Relaxed structures from a DFT study of these cases:
- SiH2I2 adsorbed on a full inhibitor layer of (dimethylamino)trimethylsilane (bound by SiMe3(NMe2) → SiC5H14N* + ½ H2; 2.0 per nm²) on bare W(110)
- the reaction SiH2I2 → SiH2I* + I* at a full inhibitor layer of (dimethylamino)trimethylsilane (bound by SiMe3(NMe2) → SiC5H14N* + ½ H2; 2.0 per nm²) on bare W(110)
- the reaction [C5H14NSi]* + SiH2I2 → I* + [C5H14NSi]SiH2I* at a full inhibitor layer of (dimethylamino)trimethylsilane (bound by SiMe3(NMe2) → SiC5H14N* + ½ H2; 2.0 per nm²) on bare W(110)
- SiH2I2 adsorbed on a full inhibitor layer of (dimethylamino)trimethylsilane (bound by SiMe3(NMe2) → SiC5H14N* + ½ H2; 2.0 per nm²), less one molecule per cell, on bare W(110)
- the reaction SiH2I2 → SiH2I* + I* at a full inhibitor layer of (dimethylamino)trimethylsilane (bound by SiMe3(NMe2) → SiC5H14N* + ½ H2; 2.0 per nm²), less one molecule per cell, on bare W(110)

They can include metastable forms and reference structures, such as a clean host or a free molecule. Learned potentials proposed many of the starting structures, and made any amorphous part.

A slab (C10H30I2N2Si3W84), relaxed in r2SCAN+rVV10 with the first 42 atoms held:
131
Lattice="12.9382 0 0 -5.9863 11.47 0 0 0 27.5" pbc="T T F"
W 3.862 0.273 6
W 11.586 0.819 6
W 6.373 1.365 6
W 1.159 1.912 6
W 8.883 2.458 6
W 3.669 3.004 6
W -1.545 3.55 6
W 6.179 4.096 6
W 0.965 4.643 6
W 8.69 5.189 6
W 3.476 5.735 6
W -1.738 6.281 6
W 5.986 6.827 6
W 0.772 7.374 6
W 8.497 7.92 6
W 3.283 8.466 6
W -1.931 9.012 6
W 5.793 9.558 6
W 0.579 10.104 6
W -4.635 10.651 6
W 3.09 11.197 6
W 0 0 8.235
W 7.724 0.546 8.235
W 2.51 1.092 8.235
W 10.235 1.639 8.235
W 5.021 2.185 8.235
W -0.193 2.731 8.235
W 7.531 3.277 8.235
W 2.317 3.823 8.235
W 10.042 4.37 8.235
W 4.828 4.916 8.235
W -0.386 5.462 8.235
W 7.338 6.008 8.235
W 2.124 6.554 8.235
W -3.09 7.101 8.235
W 4.635 7.647 8.235
W -0.579 8.193 8.235
W 7.145 8.739 8.235
W 1.931 9.285 8.235
W -3.283 9.832 8.235
W 4.441 10.378 8.235
W -0.772 10.924 8.235
W 6.387 1.367 10.431
W 3.866 0.273 10.485
W 11.574 0.819 10.461
W 1.161 1.915 10.489
W 8.886 2.462 10.48
W 3.663 2.99 10.457
W -1.536 3.551 10.465
W 6.176 4.11 10.486
W 0.95 4.654 10.459
W 8.683 5.182 10.48
W 3.465 5.72 10.489
W -1.764 6.272 10.463
W 5.979 6.824 10.472
W 0.777 7.382 10.489
W 8.491 7.91 10.488
W 3.276 8.46 10.482
W -1.925 9.01 10.456
W 5.807 9.55 10.456
W 0.585 10.108 10.484
W -4.626 10.662 10.479
W 3.078 11.181 10.474
W 0.008 0.008 12.649
W 7.779 0.502 12.637
W 10.265 1.636 12.608
W 5.098 2.156 12.639
W -0.235 2.691 12.621
W 4.798 4.932 12.647
W -0.444 5.429 12.617
W -3.117 7.088 12.616
W 4.585 7.646 12.617
W -0.604 8.223 12.598
W 7.104 8.728 12.603
W 4.431 10.341 12.618
W -0.74 10.912 12.615
W 7.587 3.262 12.652
W 2.286 3.823 12.701
W 9.995 4.372 12.733
W 7.293 6.035 12.743
W 2.134 6.604 12.663
W -3.267 9.826 12.652
W 2.531 1.119 12.762
W 1.881 9.237 12.842
C 9.382 0.301 14.299
H 5.287 2.49 14.427
Si 3.587 2.715 14.499
H 4.142 10.897 14.517
H 7.918 3.341 14.729
C 8.961 3.796 14.661
H 9.973 1.134 14.766
I 1.123 5.168 14.943
H -2.763 7.32 15.039
I -4.379 11.062 14.993
H 5.11 5.761 15.139
N 7.198 6.091 15.131
H 9.554 3.051 15.204
N 1.936 9.419 15.238
H 6.17 7.926 15.298
H 7.938 8.069 15.291
H 5.773 0.409 15.439
H 6.085 4.3 15.425
H -0.181 9.554 15.414
H 2.873 7.546 15.532
H 3.98 8.915 15.535
C 6.012 5.365 15.638
H 0.478 7.922 15.56
Si 2.215 11.172 15.642
Si 8.725 5.303 15.72
C 7.101 7.472 15.653
C 0.644 8.969 15.819
H -1.9 6.091 15.945
C -2.868 6.592 15.861
C 2.996 8.578 15.861
H 3.596 2.858 15.987
C 6.616 0.565 16.112
H 6.802 1.643 16.134
H 5.892 5.511 16.719
H -3.033 7.181 16.77
H 7.099 7.481 16.752
H 0.658 9.059 16.914
H 2.932 8.624 16.954
H 6.338 0.253 17.124
H 4.242 10.889 17.12
C 3.229 11.283 17.224
H 9.301 0.873 17.486
C 8.441 4.734 17.493
H 7.723 3.913 17.563
H 9.392 4.37 17.895
H 2.749 10.784 18.07
H 8.104 5.539 18.151
